Relaxed crystal structures

Ba2Mg5Ag5 (Pmmm), relaxed in r2SCAN:
{"group": "Pmmm", "cell": {"a": 4.612, "b": 6.15, "c": 10.522}, "sites": [["Ba", "1a", 0, 0, 0], ["Ba", "1g", 0, 0.5, 0.5], ["Mg", "1d", 0.5, 0, 0.5], ["Mg", "4v", 0.5, 0.2526, 0.2419], ["Ag", "1f", 0.5, 0.5, 0], ["Ag", "2q", 0, 0, 0.3305], ["Ag", "2r", 0, 0.5, 0.1637]]}

MgPt5Ag2 (P2/m), relaxed in r2SCAN:
{"group": "P2/m", "cell": {"a": 4.797, "b": 2.801, "c": 9.499, "beta": 101.02}, "sites": [["Mg", "1a", 0, 0, 0], ["Pt", "1e", 0.5, 0.5, 0], ["Pt", "2m", 0.7423, 0, 0.2438], ["Pt", "2n", 0.2397, 0.5, 0.241], ["Ag", "1g", 0.5, 0, 0.5], ["Ag", "1f", 0, 0.5, 0.5]]}

MgPt5Ag2 (P4/mmm), relaxed in r2SCAN:
{"group": "P4/mmm", "cell": {"a": 3.94, "c": 8.094}, "sites": [["Mg", "1a", 0, 0, 0], ["Pt", "1c", 0.5, 0.5, 0], ["Pt", "4i", 0, 0.5, 0.2386], ["Ag", "1b", 0, 0, 0.5], ["Ag", "1d", 0.5, 0.5, 0.5]]}

MgPt5Ag3 (P31m), relaxed in r2SCAN:
{"group": "P31m", "cell": {"a": 4.85, "c": 7.004}, "sites": [["Mg", "1a", 0, 0, 0], ["Pt", "2b", "1/3", "2/3", -0.0136], ["Pt", "3c", 0.3333, 0, 0.3138], ["Ag", "3c", 0.6671, 0, 0.653]]}

MgPd5Ag2 (P2/m), relaxed in r2SCAN:
{"group": "P2/m", "cell": {"a": 4.787, "b": 2.865, "c": 9.293, "beta": 101.74}, "sites": [["Mg", "1a", 0, 0, 0], ["Pd", "1e", 0.5, 0.5, 0], ["Pd", "2m", 0.7406, 0, 0.2456], ["Pd", "2n", 0.2379, 0.5, 0.2423], ["Ag", "1g", 0.5, 0, 0.5], ["Ag", "1f", 0, 0.5, 0.5]]}

Mg2Cu7Ag3 (R-3m), relaxed in r2SCAN:
{"group": "R-3m", "cell": {"a": 4.957, "c": 24.967}, "sites": [["Ag", "3a", 0, 0, 0], ["Ag", "6c", 0, 0, 0.3334], ["Mg", "6c", 0, 0, 0.143], ["Cu", "3b", 0, 0, 0.5], ["Cu", "18h", 0.5022, 0.4978, 0.0895]]}

Mg2Pt13Ag5 (C2/m), relaxed in r2SCAN:
{"group": "C2/m", "cell": {"a": 4.838, "b": 13.908, "c": 9.437, "beta": 99.57}, "sites": [["Mg", "4g", 0, 0.1947, 0], ["Pt", "2a", 0, 0, 0], ["Pt", "4g", 0, 0.3961, 0], ["Pt", "4i", 0.7509, 0, 0.2413], ["Pt", "8j", 0.748, 0.2012, 0.2422], ["Pt", "8j", 0.75, 0.3992, 0.2451], ["Ag", "2d", 0, 0.5, 0.5], ["Ag", "4h", 0, 0.0994, 0.5], ["Ag", "4h", 0, 0.2996, 0.5]]}

MgIr5Ag2 (P2/m), relaxed in r2SCAN:
{"group": "P2/m", "cell": {"a": 4.764, "b": 2.742, "c": 9.265, "beta": 99.24}, "sites": [["Mg", "1a", 0, 0, 0], ["Ir", "1e", 0.5, 0.5, 0], ["Ir", "2m", 0.7469, 0, 0.2348], ["Ir", "2n", 0.2442, 0.5, 0.237], ["Ag", "1g", 0.5, 0, 0.5], ["Ag", "1f", 0, 0.5, 0.5]]}

Mg2Pt13Ag5 (R3m), relaxed in r2SCAN:
{"group": "R3m", "cell": {"a": 5.572, "c": 34.884}, "sites": [["Ag", "3a", 0, 0, 0], ["Ag", "9b", 0.4989, 0.5011, 0.0016], ["Pt", "3a", 0, 0, 0.4022], ["Pt", "9b", 0.5001, 0.4999, 0.4033], ["Mg", "3a", 0, 0, 0.8018], ["Pt", "9b", 0.5005, 0.4995, 0.8023], ["Mg", "3a", 0, 0, 0.2002], ["Pt", "9b", 0.5004, 0.4996, 0.1998], ["Ag", "3a", 0, 0, 0.6019], ["Pt", "9b", 0.5007, 0.4993, 0.5984]]}

Mg2Pt13Ag5 (R-3m), relaxed in r2SCAN:
{"group": "R-3m", "cell": {"a": 5.582, "c": 69.467}, "sites": [["Pt", "3a", 0, 0, 0], ["Pt", "9e", 0.5, 0, 0], ["Ag", "6c", 0, 0, 0.7012], ["Ag", "18h", 0.4989, 0.5011, 0.7007], ["Ag", "6c", 0, 0, 0.4006], ["Pt", "18h", 0.501, 0.499, 0.4022], ["Mg", "6c", 0, 0, 0.1014], ["Pt", "18h", 0.5, 0.5, 0.1017], ["Mg", "6c", 0, 0, 0.8003], ["Pt", "18h", 0.4998, 0.5002, 0.8006], ["Pt", "3b", 0, 0, 0.5], ["Pt", "9d", 0.5, 0, 0.5]]}
